Relaxed structures: Hf3As2S3

In Hf3As2S3, a fraction x of the As atoms was replaced by P. Every composition used one cell of 8 atoms with 2 of these sites, and the atoms and the lattice relaxed.

Hf3As2S3 (P-62m), relaxed in revPBE (GPAW):
{"group": "P-62m", "cell": {"a": 7.224, "c": 3.728}, "sites": [["As", "2c", "1/3", "2/3", 0], ["Hf", "3g", 0, 0.3965, 0.5], ["S", "3g", 0, 0.7466, 0.5]]}

Hf3As2S3 (P-62m), relaxed in optB88-vdW (SIESTA):
{"group": "P-62m", "cell": {"a": 7.205, "c": 3.68}, "sites": [["As", "2c", "1/3", "2/3", 0], ["Hf", "3g", 0, 0.3951, 0.5], ["S", "3g", 0, 0.7473, 0.5]]}

Hf3AsPS3 (P-6), relaxed in revPBE (GPAW):
{"group": "P-6", "cell": {"a": 7.19, "c": 3.653}, "sites": [["As", "1c", "1/3", "2/3", 0], ["Hf", "3k", 0.0603, 0.3233, 0.5], ["P", "1a", 0, 0, 0], ["S", "3k", 0.4169, 0.3374, 0.5]]}

Hf3AsPS3 (P-6), relaxed in optB88-vdW (SIESTA):
{"group": "P-6", "cell": {"a": 7.176, "c": 3.602}, "sites": [["As", "1c", "1/3", "2/3", 0], ["Hf", "3k", 0.059, 0.3233, 0.5], ["P", "1a", 0, 0, 0], ["S", "3k", 0.417, 0.337, 0.5]]}

Hf3P2S3 (P-62m), relaxed in revPBE (GPAW):
{"group": "P-62m", "cell": {"a": 7.146, "c": 3.599}, "sites": [["Hf", "3g", 0, 0.4012, 0.5], ["P", "2c", "1/3", "2/3", 0], ["S", "3g", 0, 0.7503, 0.5]]}

Hf3P2S3 (P-62m), relaxed in r2SCAN (GPAW):
{"group": "P-62m", "cell": {"a": 7.089, "c": 3.575}, "sites": [["Hf", "3g", 0, 0.4012, 0.5], ["P", "2c", "1/3", "2/3", 0], ["S", "3g", 0, 0.7506, 0.5]]}

Hf3P2S3 (P-62m), relaxed in optB88-vdW (SIESTA):
{"group": "P-62m", "cell": {"a": 7.136, "c": 3.545}, "sites": [["Hf", "3g", 0, 0.3999, 0.5], ["P", "2c", "1/3", "2/3", 0], ["S", "3g", 0, 0.7502, 0.5]]}
